Relaxed structures: I4/mmm TiH2(101) on Pnma Cr3C2(001)

11 cells of TiH2(101) on 6 of Cr3C2(001), with [1-5-1] along [010]; the film is strained by +0.4% and −1.9% in the plane and +0.6% along its normal. The learned potential PET-MAD placed the film on the substrate, for up to three pairs of terminations. DFT then relaxed up to 6 Å on each side of the interface, with the rest of the substrate held and the rest of the film rigid, and the same atoms of each slab alone.

The interface (48 C, 72 Cr, 88 H and 44 Ti atoms), relaxed in r2SCAN+rVV10:
252
Lattice="8.3694 0 0 0 10.8641 0 0 0 33.6" pbc="T T F"
C 2.088 3.154 6.65
C 4.878 3.154 6.65
C 7.668 3.154 6.65
C 2.088 8.586 6.65
C 4.878 8.586 6.65
C 7.668 8.586 6.65
Cr 0.694 1.8 6.81
Cr 3.484 1.8 6.81
Cr 6.273 1.8 6.81
Cr 0.694 7.232 6.81
Cr 3.484 7.232 6.81
Cr 6.273 7.232 6.81
Cr 0.695 4.395 7.192
Cr 3.485 4.395 7.192
Cr 6.274 4.395 7.192
Cr 0.695 9.827 7.192
Cr 3.485 9.827 7.192
Cr 6.274 9.827 7.192
C 2.09 0.463 7.38
C 4.88 0.463 7.38
C 7.67 0.463 7.38
C 2.09 5.895 7.38
C 4.88 5.895 7.38
C 7.67 5.895 7.38
Cr 2.092 2.804 8.738
Cr 4.882 2.804 8.738
Cr 7.672 2.804 8.738
Cr 2.092 8.236 8.738
Cr 4.882 8.236 8.738
Cr 7.672 8.236 8.738
Cr 0.694 0.763 8.955
Cr 3.484 0.763 8.955
Cr 6.274 0.763 8.955
Cr 0.694 6.195 8.955
Cr 3.484 6.195 8.955
Cr 6.274 6.195 8.955
C 0.697 4.19 9.184
C 3.487 4.19 9.184
C 6.276 4.19 9.184
C 0.697 9.622 9.184
C 3.487 9.622 9.184
C 6.276 9.622 9.184
C 2.091 1.323 10.317
C 4.88 1.323 10.317
C 7.67 1.323 10.317
C 2.091 6.755 10.317
C 4.88 6.755 10.317
C 7.67 6.755 10.317
Cr 2.09 4.733 10.538
Cr 4.88 4.733 10.538
Cr 7.67 4.733 10.538
Cr 2.09 10.165 10.538
Cr 4.88 10.165 10.538
Cr 7.67 10.165 10.538
Cr 0.695 2.659 10.916
Cr 3.485 2.659 10.916
Cr 6.275 2.659 10.916
Cr 0.695 8.091 10.916
Cr 3.485 8.091 10.916
Cr 6.275 8.091 10.916
C 0.697 4.898 12.053
C 3.491 4.898 12.055
C 6.283 4.905 12.059
C 0.686 10.325 12.062
C 3.481 10.332 12.056
C 6.27 10.331 12.064
Cr 2.078 1.022 12.341
Cr 4.874 1.023 12.341
Cr 7.648 1.021 12.334
Cr 2.096 6.461 12.337
Cr 4.897 6.461 12.34
Cr 7.676 6.464 12.338
Cr 2.09 3.753 12.88
Cr 4.892 3.755 12.886
Cr 7.673 3.764 12.89
Cr 2.085 9.181 12.882
Cr 4.873 9.174 12.881
Cr 7.663 9.179 12.896
C 0.684 2.189 13.143
C 3.47 2.188 13.143
C 6.264 2.213 13.121
C 3.494 7.631 13.126
C 0.702 7.609 13.163
C 6.298 7.614 13.162
Cr 0.719 5.381 14.319
Cr 3.516 5.367 14.258
Cr 6.32 5.359 14.335
Cr 6.23 10.749 14.327
Cr 0.654 10.814 14.309
Cr 3.456 10.792 14.287
Cr 7.654 2.011 14.639
Cr 2.07 2.042 14.667
Cr 4.832 2.028 14.671
Cr 2.099 7.485 14.676
Cr 4.923 7.474 14.683
Cr 7.72 7.47 14.711
C 2.119 4.03 14.925
C 4.91 4.024 14.946
C 7.702 4.034 14.95
C 2.063 9.481 14.934
C 4.859 9.433 14.962
C 7.646 9.443 14.976
C 6.187 1.303 15.839
C 3.539 6.737 15.784
C 6.361 6.828 15.981
C 0.611 1.48 16.06
C 3.428 1.548 16.072
C 0.791 6.981 16.124
Cr 6.316 3.328 16.18
Cr 3.453 8.841 16.249
Cr 2.026 0.179 16.345
Cr 0.702 3.439 16.253
Cr 3.514 3.523 16.26
Cr 6.263 8.823 16.331
Cr 0.707 8.94 16.283
Cr 4.691 0.084 16.414
Cr 7.574 0.118 16.402
Cr 2.144 5.538 16.363
Cr 4.964 5.552 16.437
Cr 7.809 5.574 16.456
H 7.844 3.208 17.64
H 2.509 4.102 17.643
H 4.032 9.883 17.663
H 5.068 2.257 17.814
H 1.936 0.919 17.957
H 0.008 5.991 18.041
H 6.328 8.223 17.965
H 0.96 8.987 17.973
H 7.31 0.233 18.066
H 5.399 5.24 18.058
H 3.254 7.092 18.101
Ti 0.205 1.522 18.433
Ti 3.248 2.214 18.363
Ti 1.427 7.252 18.361
Ti 5.563 0.606 18.639
Ti 6.069 3.611 18.587
Ti 0.765 4.369 18.611
Ti 3.658 5.391 18.639
Ti 6.689 6.474 18.602
Ti 4.544 8.371 18.635
Ti 2.379 10.129 18.618
Ti 7.631 9.387 18.694
H 3.718 0.602 19.228
H 6.801 1.905 19.214
H 1.474 2.702 19.181
H 4.281 3.674 19.243
H 8.084 7.64 19.229
H 7.375 4.76 19.308
H 1.943 5.656 19.302
H 4.955 6.684 19.323
H 2.761 8.476 19.296
H 5.847 9.689 19.314
H 0.614 10.622 19.271
H 0.098 1.41 20.433
H 3.127 2.342 20.429
H 5.42 0.431 20.541
H 6.136 3.378 20.532
H 0.787 4.331 20.533
H 6.857 6.339 20.521
H 1.523 7.304 20.469
H 2.34 10.277 20.536
H 3.808 5.324 20.552
H 4.585 8.31 20.561
H 7.659 9.312 20.566
Ti 3.632 0.687 21.145
Ti 1.358 2.641 21.122
Ti 6.696 1.706 21.154
Ti 4.358 3.616 21.151
Ti 7.382 4.652 21.179
Ti 2.035 5.638 21.171
Ti 5.086 6.611 21.194
Ti 8.142 7.605 21.169
Ti 2.804 8.58 21.174
Ti 5.877 9.598 21.196
Ti 0.571 10.599 21.166
H 1.866 0.964 21.81
H 4.909 1.943 21.82
H 7.962 2.953 21.814
H 2.595 3.92 21.811
H 5.614 4.906 21.825
H 0.284 5.907 21.821
H 3.322 6.881 21.821
H 6.376 7.879 21.832
H 1.049 8.872 21.819
H 4.103 9.846 21.831
H 7.173 10.859 21.83
H 3.628 0.603 23.091
H 6.672 1.59 23.091
H 1.346 2.578 23.091
H 4.389 3.566 23.091
H 7.433 4.553 23.091
H 2.107 5.541 23.091
H 5.15 6.529 23.091
H 8.193 7.516 23.091
H 2.867 8.504 23.091
H 5.911 9.492 23.091
H 0.585 10.479 23.091
Ti 1.86 0.877 23.726
Ti 4.903 1.864 23.726
Ti 7.947 2.852 23.726
Ti 2.621 3.84 23.726
Ti 5.664 4.827 23.726
Ti 0.338 5.815 23.726
Ti 3.381 6.803 23.726
Ti 6.425 7.79 23.726
Ti 1.099 8.778 23.726
Ti 4.142 9.766 23.726
Ti 7.186 10.753 23.726
H 5.421 0.159 24.398
H 0.096 1.147 24.398
H 3.139 2.134 24.398
H 6.182 3.122 24.398
H 0.856 4.11 24.398
H 3.9 5.097 24.398
H 6.943 6.085 24.398
H 1.617 7.073 24.398
H 4.661 8.06 24.398
H 7.704 9.048 24.398
H 2.378 10.036 24.398
H 1.885 0.797 25.638
H 4.929 1.784 25.638
H 7.972 2.772 25.638
H 2.646 3.76 25.638
H 5.689 4.747 25.638
H 0.363 5.735 25.638
H 3.407 6.723 25.638
H 6.45 7.71 25.638
H 1.124 8.698 25.638
H 4.168 9.685 25.638
H 7.211 10.673 25.638
Ti 5.444 0.082 26.243
Ti 0.119 1.07 26.243
Ti 3.162 2.057 26.243
Ti 6.205 3.045 26.243
Ti 0.879 4.032 26.243
Ti 3.923 5.02 26.243
Ti 6.966 6.008 26.243
Ti 1.64 6.996 26.243
Ti 4.684 7.983 26.243
Ti 7.727 8.971 26.243
Ti 2.401 9.958 26.243
H 3.675 0.388 27.042
H 6.718 1.376 27.042
H 1.392 2.364 27.042
H 4.436 3.351 27.042
H 7.479 4.339 27.042
H 2.153 5.326 27.042
H 5.197 6.314 27.042
H 8.24 7.302 27.042
H 2.914 8.289 27.042
H 5.957 9.277 27.042
H 0.631 10.265 27.042

The strained slab of I4/mmm TiH2(101) alone (88 H and 44 Ti atoms), relaxed in r2SCAN+rVV10:
132
Lattice="8.3694 0 0 0 10.8641 0 0 0 22.4" pbc="T T F"
H 7.093 0.226 6.504
H 1.767 1.214 6.504
H 4.81 2.201 6.504
H 7.854 3.189 6.504
H 2.528 4.177 6.505
H 5.571 5.164 6.505
H 0.245 6.152 6.505
H 3.288 7.14 6.505
H 6.332 8.127 6.505
H 1.006 9.115 6.504
H 4.049 10.103 6.504
Ti 5.32 0.531 7.358
Ti 8.364 1.519 7.358
Ti 3.038 2.507 7.358
Ti 6.081 3.494 7.358
Ti 0.755 4.482 7.358
Ti 3.799 5.469 7.358
Ti 6.842 6.457 7.358
Ti 1.516 7.445 7.358
Ti 4.559 8.432 7.358
Ti 7.603 9.42 7.358
Ti 2.277 10.408 7.358
H 3.553 0.803 7.961
H 6.596 1.79 7.961
H 1.27 2.778 7.961
H 4.314 3.766 7.961
H 7.357 4.753 7.961
H 2.031 5.741 7.961
H 5.075 6.729 7.961
H 8.118 7.716 7.961
H 2.792 8.704 7.961
H 5.835 9.691 7.961
H 0.509 10.679 7.961
H 5.345 0.442 9.23
H 0.019 1.43 9.231
H 3.062 2.418 9.231
H 6.106 3.405 9.231
H 0.78 4.393 9.231
H 3.823 5.38 9.231
H 6.867 6.368 9.231
H 1.541 7.356 9.231
H 4.584 8.343 9.231
H 7.627 9.331 9.231
H 2.301 10.319 9.231
Ti 3.577 0.717 9.92
Ti 6.62 1.704 9.92
Ti 1.294 2.692 9.92
Ti 4.338 3.68 9.92
Ti 7.381 4.667 9.92
Ti 2.055 5.655 9.92
Ti 5.099 6.643 9.92
Ti 8.142 7.63 9.92
Ti 2.816 8.618 9.92
Ti 5.859 9.606 9.92
Ti 0.533 10.593 9.92
H 7.136 0 10.56
H 1.81 0.988 10.56
H 4.853 1.975 10.56
H 7.896 2.963 10.56
H 2.571 3.95 10.56
H 5.614 4.938 10.56
H 0.288 5.926 10.56
H 3.331 6.913 10.56
H 6.375 7.901 10.56
H 1.049 8.889 10.56
H 4.092 9.876 10.56
H 3.611 0.595 11.826
H 6.655 1.583 11.826
H 1.329 2.571 11.826
H 4.372 3.558 11.826
H 7.416 4.546 11.826
H 2.09 5.534 11.826
H 5.133 6.521 11.826
H 8.177 7.509 11.826
H 2.851 8.496 11.826
H 5.894 9.484 11.826
H 0.568 10.472 11.826
Ti 1.843 0.87 12.461
Ti 4.886 1.857 12.461
Ti 7.93 2.845 12.461
Ti 2.604 3.832 12.461
Ti 5.647 4.82 12.461
Ti 0.321 5.808 12.461
Ti 3.365 6.795 12.461
Ti 6.408 7.783 12.461
Ti 1.082 8.771 12.461
Ti 4.126 9.758 12.461
Ti 7.169 10.746 12.461
H 5.405 0.152 13.133
H 0.079 1.139 13.133
H 3.122 2.127 13.133
H 6.166 3.115 13.133
H 0.84 4.102 13.133
H 3.883 5.09 13.133
H 6.926 6.078 13.133
H 1.601 7.065 13.133
H 4.644 8.053 13.133
H 7.687 9.041 13.133
H 2.361 10.028 13.133
H 1.868 0.789 14.373
H 4.912 1.777 14.373
H 7.955 2.765 14.373
H 2.629 3.752 14.373
H 5.673 4.74 14.373
H 0.347 5.728 14.373
H 3.39 6.715 14.373
H 6.433 7.703 14.373
H 1.107 8.691 14.373
H 4.151 9.678 14.373
H 7.194 10.666 14.373
Ti 5.428 0.075 14.978
Ti 0.102 1.062 14.978
Ti 3.145 2.05 14.978
Ti 6.189 3.038 14.978
Ti 0.863 4.025 14.978
Ti 3.906 5.013 14.978
Ti 6.949 6 14.978
Ti 1.624 6.988 14.978
Ti 4.667 7.976 14.978
Ti 7.71 8.964 14.978
Ti 2.384 9.951 14.978
H 3.658 0.381 15.777
H 6.701 1.369 15.777
H 1.375 2.356 15.777
H 4.419 3.344 15.777
H 7.462 4.332 15.777
H 2.136 5.319 15.777
H 5.18 6.307 15.777
H 8.223 7.294 15.777
H 2.897 8.282 15.777
H 5.941 9.27 15.777
H 0.615 10.257 15.777

The interface (48 C, 72 Cr, 88 H and 44 Ti atoms), relaxed in r2SCAN+rVV10:
252
Lattice="8.3694 0 0 0 10.8641 0 0 0 33.6" pbc="T T F"
Cr 0.7 5.384 6.692
Cr 3.489 5.384 6.692
Cr 6.279 5.384 6.692
Cr 0.7 10.816 6.692
Cr 3.489 10.816 6.692
Cr 6.279 10.816 6.692
Cr 2.088 1.985 6.867
Cr 4.878 1.985 6.867
Cr 7.668 1.985 6.867
Cr 2.088 7.417 6.867
Cr 4.878 7.417 6.867
Cr 7.668 7.417 6.867
C 2.094 4.061 7.118
C 4.884 4.061 7.118
C 7.674 4.061 7.118
C 2.094 9.493 7.118
C 4.884 9.493 7.118
C 7.674 9.493 7.118
C 0.695 1.438 8.147
C 3.485 1.438 8.147
C 6.275 1.438 8.147
C 0.695 6.87 8.147
C 3.485 6.87 8.147
C 6.275 6.87 8.147
Cr 0.698 3.42 8.36
Cr 3.488 3.42 8.36
Cr 6.278 3.42 8.36
Cr 0.698 8.852 8.36
Cr 3.488 8.852 8.36
Cr 6.278 8.852 8.36
Cr 2.093 0.064 8.747
Cr 4.882 0.064 8.747
Cr 7.672 0.064 8.747
Cr 2.093 5.496 8.747
Cr 4.882 5.496 8.747
Cr 7.672 5.496 8.747
C 2.093 3.276 9.927
C 4.883 3.276 9.927
C 7.673 3.276 9.927
C 2.093 8.708 9.927
C 4.883 8.708 9.927
C 7.673 8.708 9.927
Cr 0.698 1.73 10.194
Cr 3.487 1.73 10.194
Cr 6.277 1.73 10.194
Cr 0.698 7.162 10.194
Cr 3.487 7.162 10.194
Cr 6.277 7.162 10.194
Cr 0.697 4.431 10.732
Cr 3.487 4.431 10.732
Cr 6.277 4.431 10.732
Cr 0.697 9.864 10.732
Cr 3.487 9.864 10.732
Cr 6.277 9.864 10.732
C 2.093 0.556 10.997
C 4.883 0.556 10.997
C 7.672 0.556 10.997
C 2.093 5.989 10.997
C 4.883 5.989 10.997
C 7.672 5.989 10.997
Cr 2.1 2.802 12.169
Cr 4.896 2.811 12.18
Cr 7.676 2.811 12.172
Cr 2.087 8.23 12.172
Cr 4.887 8.235 12.184
Cr 7.657 8.237 12.186
Cr 0.697 0.741 12.52
Cr 3.494 0.742 12.516
Cr 6.279 0.742 12.517
Cr 0.687 6.171 12.534
Cr 3.489 6.165 12.527
Cr 6.285 6.17 12.539
C 3.493 4.154 12.74
C 6.305 4.16 12.742
C 0.693 9.582 12.73
C 3.481 9.579 12.733
C 6.271 9.586 12.734
C 0.703 4.156 12.758
C 2.116 1.319 13.847
C 4.891 1.328 13.841
C 7.663 1.328 13.848
C 4.888 6.739 13.872
C 7.655 6.748 13.881
C 2.081 6.753 13.852
Cr 2.101 4.74 14.084
Cr 4.91 4.735 14.095
Cr 7.684 4.744 14.125
Cr 2.093 10.159 14.081
Cr 4.883 10.166 14.075
Cr 7.667 10.17 14.072
Cr 0.721 2.651 14.329
Cr 0.667 8.103 14.35
Cr 3.477 8.084 14.344
Cr 3.517 2.678 14.355
Cr 6.289 2.688 14.37
Cr 6.254 8.086 14.439
C 3.555 4.814 15.539
C 6.237 10.413 15.527
C 6.305 4.808 15.592
C 0.696 10.408 15.564
C 3.478 10.457 15.575
C 0.707 4.985 15.772
Cr 2.202 1.039 15.917
Cr 7.676 1.036 15.896
Cr 4.924 1.082 15.868
Cr 2.023 6.448 15.9
Cr 4.856 6.444 15.936
Cr 7.667 6.462 16.004
C 0.754 2.272 16.267
Cr 2.157 3.65 16.293
C 3.457 7.705 16.313
C 0.646 7.808 16.3
Cr 4.952 3.598 16.417
Cr 7.737 3.622 16.412
Cr 2.055 9.127 16.351
Cr 4.764 9.183 16.404
Cr 7.589 9.195 16.357
C 6.202 7.728 16.61
C 6.348 1.881 17.097
C 3.452 2.312 17.056
H 2.611 5.502 17.765
H 7.91 6.39 17.793
H 4.388 10.25 17.835
H 5.454 4.316 17.943
H 1.12 0.437 17.985
H 0.062 3.518 18.026
H 2.007 8.563 18.029
H 7.388 9.43 18.017
Ti 0.863 5.153 18.244
Ti 6.135 6.06 18.27
Ti 4.656 1.27 18.425
Ti 1.536 2.166 18.374
Ti 3.263 7.186 18.367
Ti 0.277 8.071 18.481
Ti 7.67 0.286 18.571
Ti 3.683 4.076 18.577
Ti 5.665 8.942 18.623
Ti 2.487 10.178 18.605
Ti 6.761 3.16 18.745
H 4.985 7.338 18.815
H 4.354 5.744 19.114
H 1.484 6.78 19.097
H 2.877 0.974 19.184
H 8.232 1.95 19.212
H 1.905 3.896 19.155
H 7.413 4.896 19.172
H 6.906 7.667 19.19
H 3.751 8.846 19.239
H 0.665 9.82 19.226
H 5.933 10.701 19.166
H 5.019 2.933 19.287
H 6.478 1.495 19.755
H 3.214 2.646 19.876
H 0.855 5.186 20.343
H 1.509 2.197 20.45
H 6.197 6.167 20.375
H 3.209 7.157 20.401
H 0.182 8.115 20.43
H 7.782 0.2 20.49
H 4.636 1.202 20.489
H 3.878 4.259 20.496
H 5.483 9.103 20.519
H 2.422 10.115 20.503
H 6.938 3.251 20.598
Ti 2.876 0.963 21.101
Ti 2.102 3.882 21.055
Ti 7.477 4.929 21.086
Ti 4.443 5.882 21.101
Ti 1.432 6.841 21.062
Ti 6.774 7.822 21.104
Ti 3.7 8.831 21.138
Ti 0.643 9.797 21.128
Ti 5.945 10.825 21.107
Ti 8.197 1.908 21.151
Ti 5.121 2.917 21.16
H 2.668 5.581 21.748
H 1.127 0.659 21.774
H 6.425 1.658 21.824
H 3.369 2.66 21.828
H 0.354 3.639 21.754
H 5.702 4.626 21.773
H 8.042 6.59 21.754
H 4.986 7.572 21.756
H 1.928 8.543 21.765
H 7.24 9.547 21.772
H 4.178 10.558 21.772
H 5.986 0.04 23.039
H 2.943 1.027 23.039
H 8.269 2.015 23.039
H 5.225 3.002 23.039
H 2.182 3.99 23.039
H 7.508 4.978 23.039
H 4.464 5.965 23.039
H 1.421 6.953 23.039
H 6.747 7.941 23.039
H 3.704 8.928 23.039
H 0.66 9.916 23.039
Ti 1.174 0.753 23.674
Ti 6.5 1.741 23.674
Ti 3.457 2.728 23.674
Ti 0.413 3.716 23.674
Ti 5.739 4.704 23.674
Ti 2.696 5.691 23.674
Ti 8.022 6.679 23.674
Ti 4.979 7.667 23.674
Ti 1.935 8.654 23.674
Ti 7.261 9.642 23.674
Ti 4.218 10.63 23.674
H 7.779 0.483 24.346
H 4.736 1.471 24.346
H 1.693 2.458 24.346
H 7.019 3.446 24.346
H 3.975 4.434 24.346
H 0.932 5.421 24.346
H 6.258 6.409 24.346
H 3.214 7.397 24.346
H 0.171 8.384 24.346
H 5.497 9.372 24.346
H 2.453 10.36 24.346
H 1.2 0.833 25.585
H 6.526 1.821 25.585
H 3.482 2.808 25.585
H 0.439 3.796 25.585
H 5.765 4.784 25.585
H 2.721 5.771 25.585
H 8.047 6.759 25.585
H 5.004 7.747 25.585
H 1.96 8.734 25.585
H 7.286 9.722 25.585
H 4.243 10.71 25.585
Ti 7.802 0.56 26.19
Ti 4.759 1.548 26.19
Ti 1.716 2.535 26.19
Ti 7.042 3.523 26.19
Ti 3.998 4.511 26.19
Ti 0.955 5.498 26.19
Ti 6.281 6.486 26.19
Ti 3.237 7.474 26.19
Ti 0.194 8.461 26.19
Ti 5.52 9.449 26.19
Ti 2.476 10.437 26.19
H 6.033 0.254 26.99
H 2.989 1.242 26.99
H 8.315 2.229 26.99
H 5.272 3.217 26.99
H 2.228 4.205 26.99
H 7.554 5.192 26.99
H 4.511 6.18 26.99
H 1.468 7.168 26.99
H 6.793 8.155 26.99
H 3.75 9.143 26.99
H 0.707 10.13 26.99
